Relaxed point defects in WB3 (R-3m)

Each is one defect in a periodic cell, named by the atoms that it adds and removes. Nearby atoms may have rearranged, and its site needn't be the most stable one. Unless it was free, the lattice is the bulk crystal's, which may come from another functional.

Ni in place of one W atom (B72NiW23, net moment 1.8 μB), relaxed in r2SCAN:
96
Lattice="0 0 -9.3782 5.1966 9.0009 0 5.1966 -9.0009 0" pbc="T T T"
B 3.477 -6.023 -9.375
B 1.719 -2.979 -9.375
B 3.441 0.005 -9.375
B 6.957 0.005 -9.375
B 1.725 2.978 -9.375
B 3.483 6.023 -9.375
B 4.348 -7.522 -9.343
B 0.856 -1.475 -9.343
B 1.708 0 -9.342
B 8.691 0 -9.342
B 0.854 1.479 -9.342
B 4.345 7.527 -9.342
W 2.605 -4.497 -7.827
W 7.794 -4.497 -7.828
W 5.199 -2.999 -7.816
W 5.199 -0.003 -7.828
W 2.642 1.525 -7.803
W 7.757 1.525 -7.803
W 5.199 5.955 -7.803
Ni 0.003 0.001 -7.608
B 3.48 -5.999 -6.268
B 6.919 -5.999 -6.268
B 4.328 -4.506 -6.256
B 6.07 -4.506 -6.256
B 1.741 -2.988 -6.268
B 3.459 -3 -6.256
B 6.94 -3 -6.256
B 8.658 -2.988 -6.268
B 4.33 -1.491 -6.256
B 6.069 -1.491 -6.256
B 1.723 0.006 -6.257
B 3.461 -0.009 -6.268
B 6.938 -0.009 -6.268
B 8.675 0.006 -6.257
B 0.867 1.489 -6.257
B 9.532 1.489 -6.257
B 4.343 7.51 -6.257
B 6.056 7.51 -6.257
B 4.345 1.501 -6.247
B 6.054 1.501 -6.248
B 3.472 3.012 -6.247
B 6.926 3.012 -6.248
B 4.327 4.492 -6.248
B 6.072 4.492 -6.248
W 5.199 -5.999 -4.685
W 5.199 -2.999 -4.708
W 2.601 -1.499 -4.685
W 7.798 -1.499 -4.685
W 2.599 1.501 -4.708
W 7.799 1.501 -4.708
W 5.199 3.002 -4.68
W 5.199 6.004 -4.708
B 4.33 -4.494 -3.13
B 6.069 -4.494 -3.13
B 3.47 -3.004 -3.13
B 6.929 -3.004 -3.131
B 4.339 -1.499 -3.13
B 6.059 -1.499 -3.131
B 1.732 0.012 -3.128
B 3.473 0.009 -3.126
B 6.926 0.009 -3.126
B 8.666 0.012 -3.128
B 0.876 1.494 -3.128
B 4.328 1.496 -3.124
B 6.07 1.496 -3.125
B 9.522 1.494 -3.128
B 1.744 3.003 -3.126
B 3.46 3 -3.124
B 6.939 3 -3.124
B 8.654 3.003 -3.126
B 4.331 4.509 -3.125
B 6.068 4.509 -3.125
B 3.471 5.993 -3.126
B 6.928 5.993 -3.126
B 4.343 7.499 -3.128
B 6.055 7.499 -3.128
W 5.199 -6.007 -1.567
W 2.604 -4.497 -1.564
W 7.794 -4.497 -1.564
W 2.594 -1.495 -1.567
W 7.804 -1.495 -1.568
W 0.002 0.001 -1.603
W 5.199 -0.002 -1.564
W 5.199 3.002 -1.573
B 4.341 -4.505 -0.009
B 6.057 -4.505 -0.009
B 3.466 -2.989 -0.009
B 6.932 -2.989 -0.009
B 4.324 -1.503 -0.009
B 6.074 -1.503 -0.009
B 4.326 1.506 -0.003
B 6.073 1.506 -0.003
B 3.467 2.993 -0.003
B 6.931 2.993 -0.003
B 4.341 4.506 -0.003
B 6.058 4.506 -0.003

Ni in place of one B atom (B71NiW24), relaxed in r2SCAN:
96
Lattice="0 0 -9.3782 5.1966 9.0009 0 5.1966 -9.0009 0" pbc="T T T"
B 4.338 -4.506 -9.369
B 6.055 -4.493 -9.375
B 6.93 -2.998 -9.375
B 6.094 -1.512 -9.374
B 9.488 -1.502 -9.373
B 3.612 -0.019 -9.355
B 6.938 -0.001 -9.375
B 8.647 0 -9.375
B 4.351 1.514 -9.366
B 6.089 1.51 -9.376
B 1.736 2.998 -9.363
B 3.48 2.994 -9.36
B 6.919 3.003 -9.374
B 8.645 3.007 -9.375
B 5.942 -7.367 -9.224
W 5.208 -2.999 -7.805
W 5.233 0.011 -7.803
W 10.335 0.045 -7.786
W 7.787 1.503 -7.801
W 2.606 4.511 -7.806
W 7.79 4.507 -7.825
W 5.199 6.014 -7.817
W 2.637 1.569 -7.734
B 6.06 -7.486 -6.253
B 4.328 -4.505 -6.253
B 1.74 -2.992 -6.256
B 3.458 -2.993 -6.257
B 0.872 -1.48 -6.264
B 4.33 -1.487 -6.253
B 9.522 -1.487 -6.254
B 1.733 0.003 -6.275
B 6.072 4.501 -6.252
B 4.34 -7.498 -6.236
B 3.472 -5.988 -6.247
B 6.931 -5.981 -6.226
B 6.076 -4.505 -6.244
B 6.943 -2.996 -6.25
B 8.657 -2.992 -6.248
B 6.071 -1.491 -6.245
B 3.477 0.002 -6.248
B 6.927 -0.005 -6.231
B 8.659 -0.006 -6.236
B 4.357 1.509 -6.237
B 6.061 1.505 -6.235
B 3.488 3.025 -6.225
B 6.926 3.017 -6.246
B 4.332 4.505 -6.243
W 5.2 -5.998 -4.67
W 5.205 -3.007 -4.708
W 2.599 -1.499 -4.681
W 7.796 -1.51 -4.68
W 2.6 1.498 -4.692
W 7.796 1.51 -4.701
W 5.203 3.006 -4.669
W 5.2 5.999 -4.707
B 3.487 -3.026 -3.154
B 4.329 -4.504 -3.136
B 6.07 -4.501 -3.125
B 6.926 -3.017 -3.131
B 4.358 -1.512 -3.138
B 6.062 -1.505 -3.143
B 1.731 -0.003 -3.094
B 3.476 -0.003 -3.124
B 6.923 0.003 -3.147
B 8.654 0.007 -3.149
B 0.868 1.481 -3.11
B 4.329 1.486 -3.119
B 6.069 1.49 -3.129
B 9.515 1.491 -3.129
B 1.738 2.991 -3.116
B 3.457 2.994 -3.118
B 6.94 2.995 -3.126
B 8.653 2.995 -3.133
B 4.326 4.504 -3.123
B 6.072 4.504 -3.131
B 3.47 5.987 -3.132
B 6.927 5.981 -3.147
B 4.337 7.494 -3.144
B 6.057 7.487 -3.116
W 5.187 -6.008 -1.56
W 2.602 -4.509 -1.571
W 2.644 -1.58 -1.637
W 7.791 -1.503 -1.573
W 5.233 -0.017 -1.568
W 10.304 -0.034 -1.607
W 5.204 2.997 -1.567
W 7.789 -4.504 -1.549
Ni 1.794 0.078 -0.087
B 5.998 7.429 -0.11
B 1.738 -2.988 -0.01
B 3.481 -2.998 -0.012
B 8.658 -3 -0.003
B 4.366 -1.528 -0.009
B 9.463 1.511 -0.007
B 4.339 4.505 -0.006
B 6.055 4.503 -0.003
